Relaxed structures: amorphous SiO2/HfO2 with an oxide layer of 50% Gd and 50% Sn

Each slab has the added oxide between SiO2 below and HfO2 above. Learned potentials melted, quenched and relaxed it. DFT then relaxed only its middle, for up to 12 steps.

A slab (Gd4Hf24O110Si24Sn4), relaxed in r2SCAN:
166
Lattice="10.5 0 0 0 10.5 0 0 0 29" pbc="T T F"
O 6.332 1.3 5.037
O 9.19 0.723 5.058
O 3.861 0.31 5.2
O 1.359 10.039 5.284
O 3.289 8.157 5.464
O 3.444 5.372 5.617
Si 7.74 1.018 5.811
Si 2.856 9.693 5.846
Si 10.483 0.13 5.929
Si 4.929 1.329 5.891
O 4.402 2.863 5.971
Si 3.821 6.833 6.243
O 5.456 6.79 6.26
O 7.414 4.981 6.53
O 1.947 3.514 6.616
Si 3.469 4.04 6.566
O 8.003 7.577 6.626
O 7.447 10.14 6.593
O 0.426 1.409 6.799
O 7.867 2.301 6.798
O 9.841 3.925 6.764
O 9.927 9.384 6.802
Si 6.879 6.454 6.955
Si 0.567 2.962 7.19
Si 8.284 3.799 7.226
Si 8.409 9.022 7.231
O 5.157 0.792 7.424
O 3.045 9.826 7.477
O 3.082 6.84 7.721
O 3.98 4.497 8.071
O 5.314 8.679 8.245
Si 4.472 10.071 8.25
O 6.716 6.516 8.574
O 0.556 2.949 8.808
O 8.104 3.951 8.818
O 8.279 9.181 8.823
Si 3.399 5.808 8.934
Si 5.837 7.574 9.31
O 2.873 2.207 9.583
O 4.382 0.051 9.755
O 4.512 6.762 9.89
Si 1.325 2.416 10.09
O 2.369 5.677 10.139
Si 8.152 4.335 10.366
Si 7.911 9.102 10.443
O 0.783 0.923 10.499
Si 3.869 1.361 10.534
O 6.606 4.763 10.645
O 9.309 5.383 10.579
O 6.735 7.953 10.557
O 5.048 2.306 10.987
O 9.29 8.674 11.123
O 1.218 3.376 11.326
O 7.073 10.22 11.315
O 8.453 3.049 11.413
Gd 0.627 5.368 11.608
O 3.045 0.743 11.764
Sn 3.95 7.196 11.805
Si 1.486 0.387 11.857
Sn 5.523 3.867 11.988
O 4.668 8.944 12.02
O 1.197 9.283 12.017
O 5.156 5.831 12.499
Si 10.199 8.731 12.465
Si 6.02 9.809 12.582
Si 8.502 3.25 13.046
O 0.936 1.183 13.135
O 10.373 7.273 13.101
O 5.382 0.572 13.33
O 9.415 4.559 13.346
O 6.898 3.579 13.447
O 3.962 3.686 13.429
O 9.552 9.879 13.418
O 6.853 8.814 13.521
O 1.442 5.133 13.707
O 9.072 1.957 13.913
Si 10.179 0.749 14.037
Si 2.813 4.62 14.341
O 7.755 6.303 14.55
O 3.669 6.007 14.661
Hf 9.728 6.023 14.729
Gd 4.655 1.948 14.918
Gd 5.867 5.289 14.858
O 2.963 0.768 15.279
Sn 7.296 8.19 15.33
O 0.314 0.283 15.487
O 2.787 3.66 15.646
O 9.242 7.884 15.843
O 5.536 7.313 15.852
Si 1.849 0.027 16.128
O 5.77 3.555 16.227
O 9.681 4.764 16.249
Hf 3.526 7.146 16.399
O 2.442 8.954 16.379
O 1.977 5.99 16.728
O 6.923 9.607 16.724
O 1.59 0.389 17.707
Hf 2.513 4.279 17.656
O 4.37 5.405 17.729
Hf 9.304 4.007 17.998
O 7.775 2.592 18.15
O 7.538 5.081 18.134
Gd 9.277 9.028 18.069
O 0.755 3.166 18.196
Hf 5.938 3.798 18.224
O 4.014 2.869 18.336
O 7.568 7.668 18.333
O 4.086 7.907 18.277
Hf 6.011 9.04 18.466
O 0.777 8.227 18.55
Hf 2.529 9.279 18.754
O 4.441 10.367 18.797
O 9.666 0.485 19.029
O 9.701 5.426 19.371
O 2.311 5.48 19.429
O 7.239 10.135 19.45
Hf 0.753 1.594 19.621
Sn 7.925 1.432 19.82
Hf 4.198 6.396 19.776
Hf 7.656 6.364 19.769
Hf 4.001 1.514 19.874
O 5.814 5.169 19.917
Hf 0.682 6.736 19.902
O 2.246 0.205 20.082
O 5.963 2.294 20.142
O 5.851 7.736 20.248
O 9.482 2.663 20.344
O 2.399 2.642 20.411
O 9.358 7.721 20.365
O 2.521 7.864 20.381
O 0.678 1.353 21.982
O 4.175 1.353 21.983
O 7.677 1.353 21.983
O 0.679 6.604 21.986
O 4.176 6.603 21.987
O 7.674 6.605 21.987
O 0.676 3.874 22.174
O 4.176 3.875 22.179
O 7.677 3.875 22.177
O 0.676 9.124 22.177
O 4.179 9.127 22.176
O 7.675 9.125 22.18
Hf 2.425 2.757 22.467
Hf 5.926 2.758 22.467
Hf 9.426 2.757 22.467
Hf 2.427 8.007 22.47
Hf 5.925 8.006 22.473
Hf 9.426 8.007 22.471
Hf 0.677 0.092 23.563
Hf 4.178 0.092 23.565
Hf 7.677 0.09 23.566
Hf 0.677 5.34 23.565
Hf 4.176 5.341 23.568
Hf 7.676 5.341 23.566
O 2.425 1.381 23.94
O 5.927 1.375 23.934
O 9.426 1.377 23.936
O 2.426 6.631 23.942
O 5.923 6.626 23.942
O 9.427 6.628 23.94
O 2.424 4.189 23.994
O 5.927 4.186 23.996
O 9.427 4.188 23.994
O 2.428 9.441 23.993
O 5.926 9.435 24.001
O 9.427 9.437 23.998

A slab (Gd4Hf24O110Si24Sn4), relaxed in r2SCAN:
166
Lattice="10.5 0 0 0 10.5 0 0 0 29" pbc="T T F"
O 3.067 4.83 5.112
O 5.625 4.54 5.232
O 4.667 7.1 5.181
O 2.52 8.545 5.308
O 5.421 1.825 5.493
O 1.335 2.779 5.522
Si 4.436 5.567 5.627
O 0.04 7.7 5.642
O 4.965 9.688 5.625
O 0.708 10.421 5.565
O 9.241 5.176 5.753
Si 4.02 8.399 5.917
O 3.071 0.876 6.014
O 7.597 3.036 5.992
Si 1.106 8.886 6.025
Si 1.522 1.25 6.128
Si 5.995 3.208 6.097
Si 2.011 4.146 6.154
Si 4.64 0.647 6.259
Si 10.241 6.297 6.42
O 1.077 5.396 6.608
Si 8.636 4.002 6.722
O 4.352 5.691 7.247
O 9.753 3.099 7.463
O 2.792 3.655 7.508
O 3.855 8.33 7.547
O 5.402 3.393 7.622
O 1.115 1.322 7.673
O 1.316 8.785 7.652
O 5.012 0.699 7.843
O 9.558 6.74 7.84
O 7.817 4.798 7.878
Si 4.153 4.334 8.106
Si 10.461 2.067 8.481
Si 2.661 8.774 8.569
Si 8.626 5.834 8.808
O 3.284 10.141 9.132
Si 4.923 10.253 9.122
O 9.514 0.92 9.16
O 5.718 8.86 9.28
O 7.331 6.729 9.447
O 4.152 4.484 9.641
O 0.637 2.906 9.714
O 2.122 8.18 9.99
O 9.466 5.485 10.172
Si 6.075 7.508 10.174
O 5.236 0.715 10.385
O 4.751 6.653 10.523
Si 9.513 0.257 10.658
O 2.883 1.946 10.673
O 8.567 9.447 10.793
Si 1.69 2.999 10.958
O 0.535 10.168 11.04
Si 4.066 5.215 11.166
Si 1.85 9.217 11.245
O 2.406 4.447 11.259
Si 3.922 0.942 11.357
O 6.52 8.13 11.633
O 8.913 1.337 11.698
O 3.131 10.079 11.725
Si 9.219 5.616 11.817
Gd 6.715 2.917 11.949
O 5.152 4.279 11.891
Si 7.976 8.626 12.071
O 8.149 4.517 12.183
O 8.881 7.245 12.186
O 0.963 2.696 12.396
O 1.743 8.142 12.489
O 4.744 1.505 12.597
O 3.411 6.054 12.642
O 0.018 5.686 12.857
Si 2.993 7.42 13.411
O 8.232 9.363 13.508
Gd 1.866 4.46 13.57
Gd 9.942 1.423 13.662
Sn 10.473 7.691 13.903
O 6.813 2.257 14.016
O 4.156 8.297 13.996
O 0.658 10.041 14.197
O 3.33 2.888 14.435
Hf 4.857 1.5 14.555
O 1.87 6.884 14.57
O 9.405 3.151 14.832
O 7.378 5.395 15.172
O 3.395 0.092 15.263
O 6.058 10.412 15.283
Hf 7.63 3.427 15.459
O 8.939 7.585 15.667
Sn 7.888 9.55 15.682
O 1.841 4.687 15.803
O 9.374 0.412 15.868
Sn 4.652 8.999 15.902
O 6.563 7.959 16.048
Hf 1.476 10.373 15.979
O 5.311 2.755 16.1
Si 7.582 6.628 16.193
Sn 3.258 3.342 16.413
O 1.802 1.814 16.619
Hf 2.227 6.461 16.743
O 3.897 7.389 16.663
O 1.312 8.485 16.711
O 7.867 2.585 17.27
O 7.611 10.277 17.644
O 3.461 5 17.672
O 7.563 5.988 17.671
O 4.461 10.084 17.659
Hf 9.283 1.265 17.936
O 0.561 0.059 18.025
Gd 5.853 1.537 18.051
O 3.732 2.467 18.234
O 0.733 6.385 18.152
O 10.498 2.844 18.591
Hf 1.842 1.752 18.735
Hf 0.648 8.45 18.69
O 5.949 3.497 19.149
O 9.24 8.428 19.27
Hf 7.249 4.979 19.397
O 2.453 8.357 19.396
Hf 3.985 4.327 19.512
Hf 0.601 4.725 19.494
O 5.888 8.382 19.493
Hf 4.179 9.386 19.544
Hf 7.565 9.426 19.561
O 8.809 0.723 19.755
O 2.147 3.356 19.866
O 9.229 5.378 19.933
O 5.758 0.421 19.955
O 2.581 0.469 19.956
O 2.348 5.72 20.023
O 5.591 5.806 19.986
O 0.504 4.562 21.582
O 4.001 4.56 21.584
O 7.501 4.561 21.582
O 0.502 9.812 21.581
O 4.001 9.81 21.582
O 7.503 9.811 21.579
O 0.504 1.839 21.775
O 4.003 1.838 21.776
O 7.502 1.837 21.775
O 0.503 7.088 21.776
O 4.003 7.086 21.779
O 7.504 7.087 21.775
Hf 2.252 0.725 22.066
Hf 5.752 0.725 22.065
Hf 9.253 0.725 22.064
Hf 2.252 5.974 22.068
Hf 5.752 5.974 22.067
Hf 9.253 5.974 22.066
Hf 0.503 3.31 23.165
Hf 4.003 3.309 23.166
Hf 7.503 3.309 23.166
Hf 0.503 8.561 23.166
Hf 4.004 8.56 23.166
Hf 7.503 8.56 23.163
O 2.25 4.605 23.542
O 5.752 4.606 23.541
O 9.252 4.603 23.539
O 2.251 9.855 23.539
O 5.753 9.855 23.538
O 9.251 9.854 23.536
O 2.254 2.163 23.59
O 5.753 2.164 23.59
O 9.252 2.163 23.589
O 2.253 7.413 23.591
O 5.754 7.415 23.589
O 9.253 7.413 23.59

A slab (Gd4Hf24O110Si24Sn4), relaxed in r2SCAN:
166
Lattice="10.5 0 0 0 10.5 0 0 0 29" pbc="T T F"
O 4.816 9.271 5.062
O 5.303 1.534 5.188
O 2.946 6.941 5.285
O 7.318 10.379 5.273
O 1.127 8.597 5.376
O 5.71 4.229 5.489
Si 5.718 0.02 5.636
O 1.994 0.681 5.705
O 5.503 6.865 5.77
Si 4.252 7.87 5.778
O 0.053 6.23 5.852
O 3.381 3.003 6.036
O 7.854 5.862 5.988
Si 1.434 7.113 5.971
O 9.991 10.393 5.979
O 0.699 2.908 6.146
Si 5.011 2.874 6.07
Si 1.025 9.971 6.204
Si 8.499 0.38 6.285
O 8.59 2.023 6.263
Si 6.28 5.552 6.276
Si 2.096 2.129 6.461
Si 9.253 5.872 6.82
Si 9.8 2.844 6.993
O 3.852 8.416 7.245
O 5.594 0.103 7.259
O 9.397 4.352 7.359
O 5.571 2.79 7.615
O 1.685 7.072 7.59
O 1.512 9.627 7.734
O 8.112 10.235 7.728
O 6.005 5.307 7.877
O 2.183 1.842 8.066
O 9.069 6.907 8.084
Si 2.499 8.381 8.126
O 10.091 1.973 8.329
Si 6.66 10.375 8.441
Si 5.738 3.947 8.754
Si 0.974 1.724 9.169
O 6.266 9.043 9.25
O 7.126 3.439 9.531
O 6.439 1.014 9.556
O 4.439 4.099 9.659
Si 8.978 7.321 9.679
O 2.762 8.487 9.693
O 9.416 8.886 9.866
O 0.76 0.344 9.968
Si 7.488 1.988 10.278
O 1.206 2.873 10.296
O 8.822 1.038 10.412
O 7.474 7.162 10.352
O 9.88 6.293 10.567
Si 9.874 10.276 10.645
O 3.052 6.138 10.659
Si 6.398 8.333 10.684
Si 3.964 4.86 10.989
Si 3.246 7.716 11.024
O 4.872 7.971 11.202
O 7.21 2.371 11.812
Si 1.518 3.359 11.796
O 5.274 5.309 11.804
O 3.09 3.822 11.877
O 6.87 9.183 12.016
Si 9.811 5.649 12.075
O 0.51 4.534 12.195
O 10.167 9.915 12.174
O 8.397 4.814 12.252
O 2.518 8.133 12.378
O 4.286 0.186 12.579
O 1.559 2.153 12.914
Si 7.752 3.459 12.853
O 9.991 6.795 13.179
Sn 5.403 9.269 13.348
Gd 0.657 8.582 13.479
Sn 3.211 1.427 13.636
O 6.407 3.734 13.729
Sn 5.375 5.535 13.723
O 8.877 2.791 13.811
O 5.226 7.463 14.096
O 3.893 4.665 14.797
O 4.647 1.944 14.957
O 2.501 0.223 15.062
O 8.113 0.603 15.15
Si 8.738 2.086 15.247
O 5.526 9.702 15.392
O 6.382 5.452 15.484
O 0.188 8.953 15.748
Hf 5.813 3.488 15.802
O 0.895 6.231 15.772
O 10.113 2.15 16.104
O 7.98 8.143 16.129
O 7.723 2.96 16.226
Hf 2.632 5.475 16.195
Hf 4.124 0.509 16.445
Gd 5.758 7.29 16.532
Hf 9.845 7.308 16.489
Hf 7.39 10.008 16.644
O 3.613 6.958 16.721
Gd 0.806 0.387 16.767
O 3.033 2.143 17.031
O 5.856 0.986 17.389
O 5.138 4.104 17.477
O 9.371 5.43 17.749
O 2.81 10.175 17.731
O 9.024 0.06 17.782
Gd 9.269 3.17 18.083
O 2.366 4.775 18.085
O 6.234 9.028 18.118
O 9.797 7.967 18.37
O 6.111 6.316 18.544
O 0.793 2.271 18.652
Hf 2.662 2.905 18.731
O 1.775 7.816 18.796
O 7.198 2.775 19.092
Hf 5.904 4.4 19.285
Hf 5.96 1.2 19.485
Hf 2.648 9.399 19.54
Hf 9.265 9.581 19.521
O 4.545 2.641 19.563
Hf 2.554 6.26 19.578
Hf 9.31 6.322 19.553
Sn 6.028 7.871 19.809
O 4.026 7.872 19.891
O 0.7 10.05 20.003
O 7.617 0.089 20.107
O 7.797 5.13 20.098
O 4.198 5.165 20.128
O 0.667 5.535 20.086
O 8.02 7.969 20.076
O 4.349 10.473 20.073
O 2.482 1.362 21.692
O 5.978 1.359 21.693
O 9.482 1.358 21.698
O 2.484 6.612 21.699
O 5.98 6.609 21.702
O 9.479 6.608 21.702
O 2.477 4.085 21.894
O 5.978 4.084 21.893
O 9.483 4.081 21.893
O 2.478 9.337 21.897
O 5.981 9.331 21.892
O 9.479 9.332 21.889
Hf 0.729 5.197 22.186
Hf 4.228 5.199 22.187
Hf 7.731 5.198 22.184
Hf 0.728 10.448 22.178
Hf 4.231 10.446 22.18
Hf 7.729 10.447 22.179
Hf 2.479 2.609 23.279
Hf 5.978 2.611 23.277
Hf 9.48 2.612 23.28
Hf 2.479 7.862 23.284
Hf 5.98 7.86 23.284
Hf 9.48 7.864 23.281
O 7.722 1.319 23.649
O 0.737 1.316 23.652
O 4.231 1.316 23.651
O 0.728 3.756 23.712
O 4.225 3.756 23.707
O 7.731 3.758 23.704
O 0.736 6.569 23.656
O 4.23 6.565 23.661
O 7.731 6.568 23.657
O 0.725 9.009 23.706
O 4.231 9.006 23.705
O 7.73 9.01 23.705

A slab (Gd4Hf24O110Si24Sn4), relaxed in r2SCAN:
166
Lattice="10.5 0 0 0 10.5 0 0 0 29" pbc="T T F"
O 3.835 1.949 5.115
O 5.42 7.312 5.113
O 4.566 9.791 5.197
O 7.179 9.641 5.275
O 4.214 4.76 5.362
O 2.009 0.063 5.548
O 0.617 8.298 5.605
O 9.753 10.49 5.606
O 0.619 5.64 5.741
O 2.869 7.014 5.652
Si 5.799 8.831 5.679
Si 3.579 0.453 5.758
Si 4.319 6.324 5.857
O 7.817 1.751 5.964
Si 3.627 3.347 5.96
Si 8.202 0.136 6.087
O 2.006 3.444 6.138
Si 0.658 9.84 6.103
O 9.778 3.491 6.248
Si 1.352 7.005 6.201
Si 0.667 4.243 6.571
Si 8.435 2.931 6.949
O 3.978 0.544 7.336
O 5.976 8.555 7.272
O 4.425 3.103 7.356
O 7.401 4.099 7.471
O 4.625 6.351 7.46
O 0.725 9.852 7.712
O 8.092 10.269 7.681
O 1.272 7.04 7.834
Si 4.677 1.736 8.194
O 0.771 4.534 8.169
O 8.822 2.155 8.315
Si 5.634 7.336 8.286
O 6.238 1.427 8.518
Si 7.788 0.97 8.73
O 6.863 6.361 8.735
Si 7.346 4.82 8.915
Si 1.431 5.831 8.95
Si 0.129 9.568 9.235
O 3.762 1.975 9.496
O 8.852 4.728 9.507
O 9.429 8.458 9.544
O 5.411 8.317 9.603
O 2.885 5.6 9.681
O 9.828 0.425 9.754
O 6.41 3.92 9.894
O 7.289 0.077 10.051
O 1.065 2.245 10.245
O 0.483 6.121 10.216
O 1.319 9.314 10.296
Si 6.243 9.407 10.541
Si 2.65 2.179 10.638
Si 9.637 5.439 10.725
Si 10.276 1.484 10.912
Si 8.818 8.123 11.048
O 8.607 6.536 11.241
O 8.897 2.32 11.252
Si 3.273 5.162 11.253
O 2.929 3.572 11.396
Si 5.957 3.947 11.449
O 7.301 8.552 11.403
O 2.818 0.848 11.536
O 4.915 5.203 11.513
O 5.145 10.046 11.524
O 9.926 4.482 12.019
O 5.543 2.561 12.142
O 9.781 8.571 12.249
O 0.188 0.819 12.327
Sn 0.986 9.514 12.325
Si 8.728 3.452 12.406
O 7.312 4.351 12.372
O 2.588 6.026 12.395
Si 3.83 10.387 12.372
O 2.925 9.045 12.688
O 4.096 0.743 13.706
O 8.789 2.891 13.903
Hf 5.232 2.279 14.15
O 4.898 4.192 14.349
Gd 2.417 7.069 14.261
O 0.928 8.963 14.421
Gd 6.301 5.666 14.494
O 4.503 6.931 14.771
O 6.71 1.427 15.241
O 1.778 4.986 15.549
Hf 8.491 2.339 15.74
O 9.618 0.737 15.894
O 7.542 4.36 16.005
O 4.762 9.749 16.021
O 4.275 2.217 16.089
Hf 0.321 9.729 16.174
Gd 2.186 2.695 16.355
Sn 0.094 5.345 16.507
O 6.577 7.104 16.463
Sn 4.652 7.871 16.521
O 10.179 3.389 16.558
O 1.864 0.514 16.69
O 9.291 8.478 16.725
O 2.521 7.694 16.77
Sn 5.53 0.809 16.954
O 6.953 2.297 17.706
Hf 7.781 8.039 17.829
Hf 7.125 4.452 17.945
O 5.337 5.082 18.051
O 6.512 9.629 18.171
O 0.574 6.09 18.292
O 0.766 9.409 18.353
O 1.577 2.376 18.526
O 8.253 6.045 18.526
O 4.496 7.655 18.509
O 4.272 0.636 18.591
Hf 2.272 0.39 18.699
Hf 2.273 7.501 18.822
O 8.908 3.679 19.345
O 3.037 5.948 19.736
O 8.704 8.204 19.656
O 3.001 9.224 19.718
O 9.132 0.868 19.761
Hf 5.063 9.39 19.81
Gd 7.239 2.104 19.913
Hf 0.032 2.503 19.858
Hf 4.971 5.884 19.867
Hf 9.894 5.887 19.909
Hf 10.038 9.551 20.008
O 6.221 4.206 20.342
O 1.071 0.659 20.433
O 0.692 7.572 20.396
O 0.627 4.297 20.495
O 5.953 7.614 20.463
O 6.106 0.433 20.559
O 4.795 2.386 22.093
O 10.05 2.37 22.094
O 4.799 5.876 22.093
O 10.054 5.873 22.096
O 4.797 9.374 22.086
O 10.047 9.379 22.089
O 2.074 2.38 22.293
O 7.324 2.38 22.288
O 2.077 5.877 22.289
O 7.329 5.874 22.282
O 2.074 9.379 22.281
O 7.321 9.375 22.292
Hf 0.959 0.628 22.575
Hf 6.211 0.628 22.575
Hf 0.961 4.128 22.58
Hf 6.208 4.128 22.578
Hf 0.961 7.628 22.573
Hf 6.21 7.623 22.574
Hf 3.545 2.379 23.679
Hf 8.795 2.375 23.677
Hf 3.546 5.878 23.678
Hf 8.794 5.874 23.676
Hf 3.545 9.377 23.669
Hf 8.797 9.375 23.674
O 4.837 0.629 24.041
O 10.088 0.623 24.048
O 4.839 7.628 24.046
O 10.088 7.63 24.043
O 2.398 0.626 24.1
O 7.648 0.629 24.102
O 2.397 4.131 24.11
O 4.839 4.131 24.053
O 7.647 4.128 24.104
O 10.088 4.123 24.05
O 2.398 7.632 24.1
O 7.648 7.621 24.102

A slab (Gd4Hf24O110Si24Sn4), relaxed in r2SCAN:
166
Lattice="10.5 0 0 0 10.5 0 0 0 29" pbc="T T F"
O 3.696 0.195 5.186
O 1.957 2.213 5.223
O 0.95 10.071 5.273
O 6.264 9.827 5.386
Si 2.177 0.62 5.646
O 9.173 5.46 5.65
O 7.103 7.134 5.559
O 8.821 9.131 5.569
O 6.562 4.452 5.654
O 1.336 4.87 5.74
O 0.394 7.495 5.901
Si 5.102 0.3 6.042
O 3.919 3.954 5.998
Si 7.304 8.705 6.014
Si 2.313 3.588 6.09
Si 7.601 5.665 6.096
Si 10.387 9.056 6.057
O 5.554 1.892 6.162
Si 0.138 5.901 6.25
Si 5.445 3.518 6.456
O 2.238 0.575 7.254
O 4.855 10.169 7.526
O 2.057 3.175 7.637
O 6.982 8.707 7.627
O 10.259 9.547 7.599
O 7.612 5.646 7.719
O 0.058 5.784 7.865
O 5.776 3.847 8.046
Si 1.889 1.726 8.322
O 4.657 7.613 8.432
Si 5.565 8.991 8.392
O 2.483 6.238 8.627
O 0.335 1.472 8.718
Si 6.919 4.729 8.85
Si 10.296 10.442 8.928
Si 0.975 5.876 9.175
O 8.696 10.463 9.333
Si 3.449 7.247 9.415
O 2.769 1.649 9.655
O 7.957 3.827 9.733
O 6.115 9.547 9.82
O 2.724 8.595 9.939
O 0.947 4.524 10.018
O 6.114 5.53 10.017
O 0.526 7.224 10
O 4.113 3.842 10.218
Si 7.673 9.674 10.323
O 0.473 9.838 10.306
O 8.21 8.14 10.58
Si 1.281 8.48 10.677
Si 3.534 2.44 10.846
O 3.904 6.504 10.8
Si 4.793 5.125 10.871
Si 8.335 4.032 11.311
O 4.694 1.536 11.42
O 8.556 5.63 11.576
O 7.744 10.481 11.739
O 9.611 3.15 11.758
Si 8.052 7.141 11.859
Sn 0.864 4.053 11.955
O 2.535 2.936 12.051
O 7.135 3.521 12.324
O 0.711 5.988 12.31
O 1.411 8.406 12.309
O 4.887 4.979 12.497
O 6.582 7.135 12.473
Gd 6.258 1.375 12.773
O 9.073 7.862 12.968
Gd 9.558 10.171 13.131
O 4.388 8.77 13.188
Si 1.424 7.024 13.274
Sn 4.811 6.874 13.379
O 2.851 6.406 13.791
O 0.959 3.889 13.935
O 0.725 0.724 13.994
Sn 6.53 4.303 14.134
O 3.461 0.348 14.35
O 8.382 1.13 14.29
O 5.26 2.834 14.412
O 6.033 10.357 14.444
Gd 3.146 3.982 14.518
Si 4.541 9.658 14.536
O 0.527 7.417 14.599
Si 9.382 7.605 14.609
O 5.561 5.827 14.876
Si 2 0.57 15.028
Gd 10.171 2.54 15.13
O 8.205 3.791 15.081
O 8.496 6.399 15.127
O 9.012 9.07 15.202
O 2.075 2.147 15.561
Sn 7.437 0.296 15.866
O 4.504 8.8 15.871
O 1.712 9.79 15.978
Hf 8.664 5.048 16.62
O 10.451 4.235 16.678
O 3.45 4.138 16.801
O 6.396 1.578 17.082
O 6.861 9.387 17.182
O 0.209 1.79 17.284
O 6.741 4.384 17.257
O 10.225 7.019 17.348
O 8.751 0.331 17.353
O 3.302 7.004 17.385
Hf 1.651 8.374 17.364
O 3.516 1.781 17.6
Hf 1.768 2.923 17.62
Hf 5.136 3.132 17.61
O 6.998 7.066 17.667
Hf 5.114 8.372 17.761
Hf 8.714 8.565 17.977
O 0.199 9.377 18.306
O 3.082 9.365 18.299
O 8.707 4.897 18.71
Hf 7.043 0.652 18.928
Hf 10.141 0.761 18.891
O 1.626 4.59 18.878
Hf 6.764 5.652 18.998
Hf 3.305 5.826 18.957
Hf 10.441 5.89 19.041
Hf 3.641 0.554 19.107
O 4.954 4.592 19.051
O 5.343 9.924 19.073
O 1.639 1.693 19.388
O 5.278 1.978 19.43
O 5.062 7.106 19.424
O 1.627 7.154 19.406
O 8.582 1.952 19.504
O 8.818 7.245 19.529
O 8.451 9.808 19.495
O 3.388 0.768 21.102
O 6.892 0.769 21.103
O 10.391 0.768 21.104
O 3.395 6.019 21.103
O 6.897 6.019 21.099
O 10.393 6.018 21.101
O 3.396 3.296 21.303
O 6.898 3.297 21.3
O 10.396 3.296 21.301
O 3.395 8.547 21.297
O 6.894 8.546 21.294
O 10.395 8.546 21.297
Hf 1.644 2.184 21.588
Hf 5.148 2.186 21.587
Hf 8.645 2.184 21.589
Hf 1.645 7.435 21.584
Hf 5.144 7.435 21.582
Hf 8.645 7.434 21.582
Hf 3.396 4.77 22.689
Hf 6.898 4.774 22.687
Hf 10.395 4.77 22.689
Hf 3.394 10.022 22.687
Hf 6.893 10.019 22.686
Hf 10.393 10.021 22.687
O 1.642 0.816 23.061
O 5.142 0.817 23.059
O 8.643 0.817 23.064
O 1.645 3.624 23.116
O 5.149 3.626 23.113
O 8.646 3.627 23.113
O 1.646 6.066 23.057
O 5.148 6.067 23.056
O 8.645 6.069 23.06
O 1.644 8.875 23.109
O 5.145 8.875 23.11
O 8.642 8.876 23.106
